Relaxed structures: amorphous Si77Al23 oxynitride with 68% N

A learned potential made each cell by melting and quenching, and DFT then relaxed it at 0 K.

A cell of the glass, with its volume free (Al10N40O19Si32), relaxed in r2SCAN+rVV10:
101
Lattice="10.2518 0 0 0 10.2518 0 0 0 10.2518" pbc="T T T"
N 4.753 2.995 0.041
N 7.36 2.224 0.14
Al 3.789 9.712 0.15
O 10.028 0.887 0.342
Al 10.051 6.568 0.434
Si 3.105 6.271 0.484
N 0.055 8.419 0.54
Si 5.79 1.73 0.607
N 1.722 3.021 0.568
O 3.088 7.949 0.601
N 5.361 0.167 0.864
O 6.46 8.014 1.062
N 6.655 4.652 1.358
Si 7.502 3.178 1.514
Al 1.555 8.609 1.492
O 2.577 10.07 1.606
Al 9.665 1.434 2.079
O 9.026 3.158 2.061
N 3.146 5.591 2.073
N 9.721 5.994 2.121
Al 2.316 3.852 2.193
O 8.319 0.467 2.516
N 6.267 2.184 2.576
N 3.418 2.373 2.65
Si 6.804 8.096 2.664
Si 2.513 0.939 2.783
Si 6.442 5.19 2.949
O 5.741 6.695 3.031
N 0.888 1.302 3.084
N 1.021 8.247 3.215
Si 6.936 0.726 3.273
Si 9.84 7.196 3.292
Al 9.444 4.581 3.38
Si 3.886 6.266 3.45
N 6.056 9.501 3.411
Si 4.82 2.749 3.494
O 5.101 4.378 3.547
N 8.336 8.123 3.463
N 1.115 4.003 3.574
N 3.764 7.934 3.797
N 7.695 5.096 4.01
N 3.132 10.244 4.212
Si 0.679 2.474 4.335
Si 2.251 8.61 4.276
Si 4.728 9.201 4.459
N 9.338 2.866 4.679
N 10.251 6.161 4.691
Si 1.458 5.119 4.847
O 7.479 0.864 4.88
N 3.134 5.558 4.861
Al 8.406 9.41 4.864
N 4.64 2.026 5.039
Si 3.159 1.22 5.479
N 1.792 2.152 5.564
Si 8.134 2.326 5.694
Si 7.125 5.084 5.653
O 2.107 8.389 5.84
N 6.81 3.396 5.859
N 9.837 9.922 5.924
N 5.73 6.119 5.975
N 5.326 9.166 6.074
Si 4.122 5.576 6.319
O 8.005 8.268 6.26
Si 5.366 2.767 6.43
N 0.926 4.656 6.424
Si 9.963 5.849 6.396
O 4.366 4.013 6.826
N 8.348 5.521 6.822
Al 6.313 7.721 6.773
N 3.384 0.499 6.97
Si 9.485 8.58 7.029
Al 1.488 3.078 7.112
Si 9.675 0.691 7.315
N 8.539 1.933 7.305
O 3.201 6.554 7.346
N 0.276 7.241 7.254
Si 1.968 7.657 7.272
Si 4.98 10.201 7.429
O 5.646 1.516 7.478
N 0.876 1.347 8.074
Si 2.267 0.284 8.187
O 6.821 7.234 8.373
O 2.097 8.901 8.357
N 9.45 9.599 8.354
Si 7.722 5.891 8.457
N 2.456 3.558 8.562
Al 8.111 3.056 8.819
N 6.832 4.48 8.86
N 5.169 9.302 8.875
N 9.954 3.492 9.299
O 8.942 6.167 9.441
N 2.95 0.902 9.589
Si 1.248 4.315 9.572
Si 0.576 2.067 9.71
Si 3.171 2.586 9.768
O 4.482 5.697 10.007
Si 9.391 9.532 10.019
Si 5.653 4.537 10.104
N 1.542 5.88 10.075
Si 6.292 9.26 10.201
O 7.816 9.742 10.202

A cell of the glass, with its volume free (Al9N39O19Si32), relaxed in r2SCAN+rVV10:
99
Lattice="10.3584 0 0 0 10.3584 0 0 0 10.3584" pbc="T T T"
O 9.767 9.207 0.012
N 5.124 2.841 0.119
Al 3.392 4.021 0.203
N 4.071 5.729 0.216
Si 6.971 7.303 0.447
Si 9.399 2.192 0.453
N 8.239 3.558 0.58
N 0.368 5.454 0.559
Si 9.058 5.293 0.894
O 7.385 8.847 0.869
N 8.277 0.946 0.952
O 0.46 2.383 1.229
Si 0.26 9.211 1.331
N 4.292 8.527 1.418
N 1.564 8.247 1.515
Si 4.558 6.726 1.568
N 3.246 3.177 1.818
Al 1.301 6.415 1.833
N 6.247 6.557 1.799
Si 4.922 2.56 1.888
Si 1.77 2.464 2.233
Si 7.867 3.63 2.392
N 8.518 5.195 2.48
Si 8.593 0.746 2.63
N 4.922 0.99 2.594
N 9.914 10.021 2.582
N 2.11 0.897 2.766
N 6.217 3.406 2.759
N 3.261 6.652 2.823
Si 2.769 8.427 2.793
Al 5.28 9.505 2.767
N 8.828 2.37 3.189
Al 7.406 6.45 3.314
O 1.016 3.376 3.448
N 0.512 6.264 3.421
Si 3.569 0.842 3.642
O 6.323 8.385 3.681
Al 0.851 0.028 3.766
O 7.647 0.082 3.759
N 3.753 9.443 3.93
O 4.36 4.503 4.052
N 1.429 8.687 4.229
N 8.698 7.634 4.312
Si 10.058 2.633 4.373
Si 5.895 4.114 4.373
Si 3.541 5.823 4.375
Si 0.139 7.511 4.434
Al 0.843 4.882 4.482
Si 7.575 8.997 4.516
O 6.817 5.408 4.568
N 0.472 1.256 4.996
N 3.382 1.736 5.139
O 2.293 5.374 5.259
O 4.462 6.842 5.251
N 9.912 3.992 5.395
Al 2.747 9.122 5.508
N 5.908 3.194 5.796
Si 1.808 1.469 6.089
N 10.35 7.337 6.2
Si 8.631 7.529 6.211
N 7.718 8.943 6.184
Si 4.7 1.944 6.264
N 6.008 0.851 6.543
N 8.721 2.058 6.731
O 2.646 7.713 6.68
Si 6.99 2.263 6.761
Si 4.291 7.269 6.799
N 2.36 10.356 6.789
Si 9.899 3.363 6.966
O 5.101 8.596 7.087
N 1.092 2.552 7.227
O 7.96 6.523 7.305
Al 6.523 9.668 7.366
Si 1.146 7.488 7.458
O 4.134 2.301 7.749
O 4.379 6.047 7.821
Si 8.56 1.345 8.331
N 9.601 4.559 8.344
O 0.901 8.843 8.313
O 1.363 6.238 8.427
Si 2.204 9.866 8.439
N 7.167 2.393 8.542
Si 8.143 5.577 8.619
N 7.91 10.147 8.674
Si 1.322 2.224 8.905
N 6.515 4.948 9.052
O 3.247 8.767 9.131
Si 5.153 6.03 9.247
Al 4.257 1.467 9.285
N 9.948 1.788 9.268
Si 0.749 4.995 9.283
N 2.363 0.943 9.374
N 1.887 3.732 9.508
N 5.741 7.618 9.626
O 5.15 0.009 9.723
Si 6.651 3.39 9.754
Si 4.578 8.891 10.057
N 8.33 6.429 10.155
Si 8.245 9.885 10.29

A cell of the glass, with its volume free (Al10N40O19Si32), relaxed in r2SCAN+rVV10:
101
Lattice="10.3241 0 0 0 10.3241 0 0 0 10.3241" pbc="T T T"
N 9.544 5.361 0.181
Al 6.752 2.492 0.341
Al 3.692 2.579 0.263
Al 7.784 9.643 0.318
O 0.105 2.305 0.356
Si 2.415 0.175 1.236
N 3.892 1.074 1.292
N 2.412 3.508 1.323
N 7.237 5.139 1.251
Al 10.036 7.3 1.329
O 8.942 8.848 1.389
Si 5.756 6.004 1.517
O 2.703 6.427 1.585
Si 0.921 2.724 1.692
N 3.248 9.11 1.837
Al 8.944 4.787 1.976
N 6.908 2.462 2.169
N 4.757 4.729 2.235
Si 3.045 4.797 2.235
N 5.902 7.451 2.246
Al 10.123 9.908 2.339
N 1.205 1.027 2.382
Si 4.564 10.217 2.361
Si 2.43 7.856 2.635
N 0.757 8.321 2.621
N 6.339 10.067 2.604
N 10.233 3.588 2.721
N 9.832 6.111 2.869
Si 5.839 3.565 2.953
Si 7.28 1.121 3.196
N 8.948 0.572 3.349
Si 6.606 8.44 3.335
Si 0.483 4.885 3.673
N 2.223 5.03 3.729
O 4.905 2.554 3.816
Al 9.797 7.606 3.935
O 6.74 4.404 4.022
Si 1.327 1.17 4.144
N 3.21 7.506 4.142
N 4.078 10.3 4.085
N 8.084 8.155 4.17
O 2.535 2.158 4.502
Si 4.042 1.567 4.741
O 1.258 9.991 4.681
Si 3.124 5.93 4.935
Si 4.171 8.755 4.876
Si 8.932 0.91 5.016
N 7.316 1.538 4.951
N 5.791 8.378 4.991
O 10.311 4.97 5.224
O 4.619 5.323 5.244
O 0.147 1.891 5.253
Si 6.177 4.829 5.489
N 0.141 7.666 5.622
Si 7.234 7.713 5.611
N 7.211 6.026 6.038
N 4.658 1.704 6.315
Si 0.504 6.122 6.286
Al 1.663 9.514 6.334
Si 6.367 1.946 6.358
N 2.226 5.938 6.414
O 3.37 8.807 6.387
N 9.128 10.261 6.369
O 6.455 3.592 6.547
Si 9.623 8.662 6.792
N 2.171 0.856 6.934
Si 1.004 2.074 6.912
O 1.726 3.497 7.059
N 8.107 7.976 7.132
Si 8.16 6.276 7.442
N 7.019 1.063 7.706
Si 3.644 1.249 7.669
Si 2.571 4.773 7.672
N 9.85 5.866 7.737
O 4.165 4.61 7.836
O 5.167 7.522 7.805
N 0.642 8.944 7.769
Si 8.725 0.768 7.883
Si 4.006 8.655 7.963
N 10.113 1.82 8.05
N 4.564 10.227 8.285
N 7.118 5.87 8.815
Si 6.141 0.031 8.854
O 3.286 2.175 8.941
Al 5.349 4.716 9.052
N 2.928 8.177 9.115
N 1.956 5.336 9.153
Si 6.03 7.274 9.192
Si 0.35 5.917 9.324
Si 1.328 8.751 9.283
N 8.971 0.149 9.471
N 6.615 8.798 9.536
Si 0.073 1.073 9.626
O 7.813 3.386 9.597
Si 7.974 4.932 10.049
O 5.259 3.332 10.147
Al 3.023 6.612 10.061
N 0.595 7.455 10.086
N 4.976 6.249 10.187
N 1.329 10.284 10.209
O 6.545 0.787 10.287

A cell of the glass, with its volume free (Al10N40O19Si32), relaxed in r2SCAN+rVV10:
101
Lattice="10.4928 0 0 0 10.4928 0 0 0 10.4928" pbc="T T T"
N 4.623 2.818 0.004
Si 8.845 2.289 0.117
Si 4.216 4.499 0.134
N 7.189 2.204 0.157
N 5.667 5.461 0.187
N 1.14 0.419 0.272
O 7.512 7.741 0.252
O 9.835 8.974 0.514
N 9.287 3.866 0.621
Al 5.871 7.344 0.576
N 9.627 6.304 0.795
Si 2.748 0.228 0.94
Si 8.84 7.813 1.068
Si 10.314 10.387 1.167
N 1.925 6.865 1.306
N 5.874 10.35 1.254
N 9.182 1.191 1.393
N 3.376 4.242 1.611
Si 4.143 2.644 1.674
Al 6.972 1.282 1.837
Si 9.363 4.937 1.934
N 3.282 9.364 1.955
N 2.982 1.464 2.215
N 5.558 7.823 2.338
Al 2.273 5.451 2.444
Si 2.478 7.97 2.417
Si 4.995 9.476 2.464
N 5.613 2.439 2.635
O 0.387 4.868 2.612
O 8.725 8.1 2.662
N 0.116 10.382 2.85
Si 9.707 1.362 3.084
N 8.248 4.731 3.25
O 3.358 6.813 3.273
Al 6.527 3.895 3.427
N 0.588 2.377 3.602
Si 5.001 6.8 3.559
N 8.119 1.407 3.695
N 5.313 5.179 3.745
O 1.437 8.253 3.653
Si 2.213 1.607 3.788
Si 0.62 4.001 4.026
N 5.142 10.195 4.078
Si 8.719 8.381 4.231
Si 0.772 9.62 4.205
Al 5.117 1.572 4.267
N 2.119 4.822 4.391
Al 3.91 4.367 4.537
N 3.476 2.509 4.672
O 7.341 8.884 4.786
N 1.807 0.311 4.912
Si 8.666 5.208 4.881
O 9.021 6.854 4.905
O 5.123 7.6 4.988
N 6.415 2.874 5.16
Si 5.79 9.072 5.238
N 9.957 9.126 5.169
N 10.182 4.617 5.297
Si 7.766 1.719 5.353
Al 1.232 5.286 5.979
O 6.659 0.662 6.117
N 7.484 5.105 6.173
Al 9.947 7.727 6.313
N 8.964 2.043 6.407
Al 3.245 2.893 6.52
Si 6.24 3.894 6.536
N 4.491 4.373 6.465
Si 1.991 0.297 6.655
O 1.057 6.941 6.65
O 2.369 9.228 6.895
N 5.827 9.057 7.033
O 3.184 1.303 7.116
O 1.919 4.079 7.136
O 8.668 7.413 7.417
Si 7.716 6.143 7.523
N 3.687 7.117 7.543
Si 6.775 10.397 7.552
N 0.677 0.641 7.706
Si 9.463 1.12 7.669
Si 2.16 7.846 7.652
Si 4.28 5.54 7.757
O 8.34 10.353 7.957
N 5.967 6.247 8.066
Si 5.155 7.912 8.113
N 6.201 3.535 8.33
Si 1.837 4.212 8.846
O 5.947 0.668 8.859
N 8.18 5.315 8.965
O 1.398 7.935 9.043
N 3.406 4.9 9.126
N 9.713 1.84 9.243
Si 0.885 1.324 9.314
Si 6.548 4.999 9.32
N 0.601 5.25 9.32
O 1.795 2.693 9.36
Si 5.945 2.299 9.558
N 5.216 8.466 9.687
Si 9.527 5.1 9.955
N 3.624 0.299 10.05
Si 5.083 10.095 10.198
Al 0.99 6.826 10.319
